Relaxed structures: I4mm BaSrTi2O6(100) [perovskite (110)] on F-43m CdTe(110)

2 cells of BaSrTi2O6(100) on 3 of CdTe(110), with [001] along [1-1-2]; the film is strained by +1.4% and +0.8% in the plane and +0.1% along its normal. The learned potential PET-MAD placed the film on the substrate, for up to three pairs of terminations. DFT then relaxed up to 6 Å on each side of the interface, with the rest of the substrate held and the rest of the film rigid, and the same atoms of each slab alone.

The strained slab of I4mm BaSrTi2O6(100) [perovskite (110)] alone (14 Ba, 84 O, 14 Sr and 28 Ti atoms), relaxed in r2SCAN+rVV10:
140
Lattice="4.6152 6.5269 0 -9.2304 6.5269 0 0 0 32" pbc="T T F"
O 0.067 2.898 6.574
O -4.549 6.161 6.574
O 0.201 7.429 6.563
O -4.414 10.692 6.563
Ba -2.172 1.882 7.489
Ba -6.788 5.145 7.489
O 0.155 0.266 7.635
O -4.46 3.53 7.635
Ti 1.081 2.06 7.716
O 2.45 3.528 7.706
Sr 0.155 5.155 7.702
Ti -3.534 5.324 7.716
O -2.165 6.792 7.706
Ti -0.811 8.254 7.719
Sr -4.46 8.419 7.702
Ti -5.426 11.518 7.719
O -1.968 4.25 8.873
O 2.292 6.083 8.876
O -6.583 7.513 8.873
O -2.323 9.346 8.876
O 0.234 2.585 9.224
O -4.381 5.848 9.224
O 0.076 7.729 9.213
O -4.54 10.992 9.213
Sr 0.1 0.244 10.438
O -2.135 1.917 10.402
Sr -4.515 3.508 10.438
Ti -1.138 3.498 10.393
O -6.751 5.18 10.402
O 0.185 5.185 10.417
Ti 1.276 6.719 10.426
Ti -5.754 6.762 10.393
O -4.43 8.448 10.417
Ti -3.339 9.982 10.426
Ba 2.444 3.507 10.454
Ba -2.171 6.771 10.454
O -2.158 4.347 11.745
O -6.773 7.611 11.745
O 2.53 5.969 11.759
O -2.085 9.232 11.759
O 0.163 2.736 11.88
O -4.452 5.999 11.88
O 0.202 7.572 11.854
O -4.414 10.835 11.854
Ba -2.195 1.881 13.2
Ti 1.193 1.879 13.2
O -4.409 3.536 13.198
Ba -6.81 5.144 13.2
Ti -3.422 5.142 13.2
Sr 0.074 5.134 13.2
Ti 3.503 5.143 13.2
O -9.024 6.799 13.198
O -2.089 6.791 13.198
Sr -4.541 8.397 13.2
Ti -1.112 8.406 13.2
O -6.704 10.054 13.198
O 0.201 2.697 14.577
O -2.092 4.331 14.601
O -4.414 5.96 14.577
O 2.523 5.962 14.586
O -6.707 7.594 14.601
O 0.202 7.592 14.61
O -2.093 9.226 14.586
O -4.413 10.855 14.61
Sr 0.074 0.239 15.99
O -2.089 1.896 15.988
Sr -4.541 3.502 15.99
Ti -1.112 3.511 15.989
Ba 2.421 3.513 15.989
O -6.704 5.159 15.988
O 0.206 5.167 15.988
Ti -5.727 6.774 15.989
Ba -2.195 6.776 15.989
Ti 1.193 6.774 15.989
O -4.409 8.431 15.988
Ti -3.422 10.038 15.989
O 0.202 2.697 17.399
O -2.093 4.331 17.376
O -4.413 5.96 17.399
O 2.523 5.962 17.39
O -6.708 7.594 17.376
O 0.201 7.592 17.367
O -2.092 9.226 17.39
O -4.414 10.855 17.367
Ba -2.195 1.881 18.779
Ti 1.193 1.879 18.779
O -4.409 3.536 18.777
Ba -6.81 5.144 18.779
Ti -3.422 5.142 18.779
Sr 0.074 5.134 18.78
Ti 3.503 5.143 18.779
O -9.024 6.799 18.777
O -2.089 6.791 18.778
Sr -4.541 8.397 18.78
Ti -1.112 8.406 18.779
O -6.704 10.054 18.778
O 0.201 2.697 20.157
O -2.092 4.331 20.18
O -4.414 5.96 20.157
O 2.523 5.962 20.166
O -6.707 7.594 20.18
O 0.202 7.592 20.189
O -2.093 9.226 20.166
O -4.413 10.855 20.189
Sr 0.106 0.208 21.543
Sr -4.509 3.472 21.543
Ba 2.422 3.507 21.531
Ba -2.193 6.77 21.531
O -2.072 1.892 21.567
Ti -1.051 3.43 21.569
O -6.688 5.156 21.567
O 0.182 5.189 21.572
Ti -5.666 6.694 21.569
Ti 1.188 6.776 21.587
O -4.433 8.453 21.572
Ti -3.427 10.04 21.587
O -2.295 4.347 22.795
O 2.581 5.942 22.788
O -6.91 7.61 22.795
O -2.035 9.205 22.788
O 0.031 2.867 23.132
O -4.584 6.13 23.132
O 0.316 7.528 23.069
O -4.299 10.792 23.069
Ti -3.139 4.989 24.264
Sr 0.082 5.17 24.289
Ti 3.33 5.276 24.285
O -2.092 6.786 24.281
Ti -7.754 8.253 24.264
Sr -4.533 8.433 24.289
Ti -1.285 8.54 24.285
O -6.707 10.05 24.281
O 0.135 0.281 24.366
O -4.481 3.545 24.366
Ba -2.156 1.893 24.518
Ba -6.771 5.156 24.518
O -2.022 4.353 25.448
O 2.215 5.982 25.43
O -6.637 7.616 25.448
O -2.4 9.246 25.43
